Relaxed structures: Fm-3m PbS(110) on Fddd Ag2SO4(011)

2 cells of PbS(110) on 1 of Ag2SO4(011), with [001] along [100]; the film is strained by −2.9% and −3.7% in the plane and +3.2% along its normal. The learned potential PET-MAD placed the film on the substrate, for up to three pairs of terminations. DFT then relaxed up to 6 Å on each side of the interface, with the rest of the substrate held and the rest of the film rigid, and the same atoms of each slab alone.

The interface (20 Ag, 40 O, 22 Pb and 32 S atoms), relaxed in r2SCAN+rVV10:
114
Lattice="5.7743 0 0 0 8.098 0 0 0 56" pbc="T T F"
O 3.51 0.457 7.187
O 3.679 4.506 7.185
Ag 1.54 1.268 7.556
Ag 5.655 5.317 7.551
O 5.27 1.856 8.128
O 1.922 5.903 8.135
S 4.416 0.644 8.33
S 2.78 4.694 8.333
O 1.896 3.509 8.489
O 5.301 7.558 8.481
O 3.641 0.815 9.601
O 3.562 4.867 9.6
Ag 5.603 3.493 9.855
Ag 1.594 7.54 9.856
Ag 2.846 2.67 10.853
Ag 4.365 6.719 10.852
O 0.85 1.332 11.147
O 0.593 5.382 11.148
O 4.93 2.666 12.223
O 2.288 6.715 12.223
S 0 1.453 12.361
S 1.444 5.502 12.361
O 4.93 0.24 12.499
O 2.288 4.29 12.499
O 0.844 1.578 13.575
O 0.6 5.627 13.575
Ag 2.887 0.299 13.795
Ag 4.331 4.348 13.795
Ag 1.444 3.473 14.883
Ag 0 7.522 14.883
O 3.487 2.194 15.103
O 3.731 6.243 15.103
O 5.175 3.531 16.179
O 2.043 7.58 16.179
S 4.331 2.318 16.317
S 2.887 6.367 16.317
O 5.175 1.106 16.455
O 2.043 5.155 16.455
O 3.487 2.443 17.531
O 3.731 6.492 17.531
Ag 1.444 1.164 17.751
Ag 0 5.213 17.751
Ag 4.331 0.289 18.838
Ag 2.887 4.338 18.838
O 0.844 3.059 19.058
O 0.6 7.108 19.058
O 2.288 0.347 20.134
O 4.93 4.396 20.134
S 0 3.184 20.272
S 1.444 7.233 20.272
O 4.93 1.971 20.41
O 2.288 6.02 20.41
O 0.846 3.318 21.493
O 0.599 7.366 21.493
Ag 2.905 2.078 21.666
Ag 4.311 6.131 21.666
Ag 0.261 1.205 22.879
Ag 1.194 5.255 22.881
O 3.932 0.002 22.96
O 3.286 4.04 22.962
S 3.076 0.046 24.171
O 2.272 1.299 24.171
O 5.053 2.922 24.236
S 4.15 4.094 24.166
O 4.946 5.35 24.155
O 2.179 6.967 24.24
O 3.937 0.049 25.404
O 3.297 4.1 25.405
Ag 0.928 3.975 25.779
Ag 0.531 8.027 25.792
Pb 3.617 2.029 27.149
Pb 3.601 6.079 27.148
S 0.725 1.948 27.295
S 0.714 5.989 27.288
S 3.606 0.001 29.281
S 3.61 4.048 29.279
Pb 0.716 4.01 29.378
Pb 0.726 8.057 29.375
S 0.719 1.977 31.541
Pb 3.606 2.001 31.52
S 0.72 6.028 31.544
Pb 3.607 6.05 31.521
Pb 0.721 4.022 33.675
S 3.608 4.022 33.675
Pb 0.721 8.071 33.675
S 3.608 8.071 33.675
S 0.721 1.998 35.844
Pb 3.608 1.998 35.844
S 0.721 6.047 35.844
Pb 3.608 6.047 35.844
Pb 0.721 4.022 38.014
S 3.608 4.022 38.014
Pb 0.721 8.071 38.014
S 3.608 8.071 38.014
S 0.721 1.998 40.183
Pb 3.608 1.998 40.183
S 0.721 6.047 40.183
Pb 3.608 6.047 40.183
Pb 0.721 4.022 42.352
S 3.608 4.022 42.352
Pb 0.721 8.071 42.352
S 3.608 8.071 42.352
S 0.726 1.997 44.395
Pb 3.605 1.999 44.423
S 0.726 6.046 44.395
Pb 3.605 6.048 44.423
Pb 0.722 4.023 46.81
Pb 0.722 8.072 46.81
S 3.606 4.026 46.907
S 3.606 8.075 46.907
S 0.707 2.001 48.7
S 0.707 6.05 48.7
Pb 3.638 2.002 48.792
Pb 3.638 6.051 48.792

The strained slab of Fm-3m PbS(110) alone (22 Pb and 22 S atoms), relaxed in r2SCAN+rVV10:
44
Lattice="5.7743 0 0 0 8.098 0 0 0 34.56" pbc="T T F"
Pb 3.727 2.043 6.505
Pb 3.485 6.093 6.501
S 0.664 2.048 6.597
S 0.764 6.091 6.596
S 3.603 0.017 8.398
S 3.601 4.069 8.399
Pb 0.717 0.017 8.494
Pb 0.714 4.067 8.499
S 0.741 2.037 10.893
Pb 3.588 2.041 10.86
S 0.732 6.091 10.895
Pb 3.609 6.091 10.865
Pb 0.717 0.016 12.941
S 3.604 0.016 12.941
Pb 0.717 4.065 12.941
S 3.604 4.065 12.941
S 0.717 2.041 15.111
Pb 3.604 2.041 15.111
S 0.717 6.09 15.111
Pb 3.604 6.09 15.111
Pb 0.717 0.016 17.28
S 3.604 0.016 17.28
Pb 0.717 4.065 17.28
S 3.604 4.065 17.28
S 0.717 2.041 19.449
Pb 3.604 2.041 19.449
S 0.717 6.09 19.449
Pb 3.604 6.09 19.449
Pb 0.717 0.016 21.618
S 3.604 0.016 21.618
Pb 0.717 4.065 21.618
S 3.604 4.065 21.618
S 0.722 2.04 23.662
Pb 3.601 2.042 23.689
S 0.722 6.089 23.662
Pb 3.601 6.091 23.689
Pb 0.718 0.017 26.076
Pb 0.718 4.066 26.076
S 3.602 0.019 26.173
S 3.602 4.068 26.173
S 0.702 2.044 27.966
S 0.702 6.093 27.966
Pb 3.634 2.045 28.058
Pb 3.634 6.094 28.058
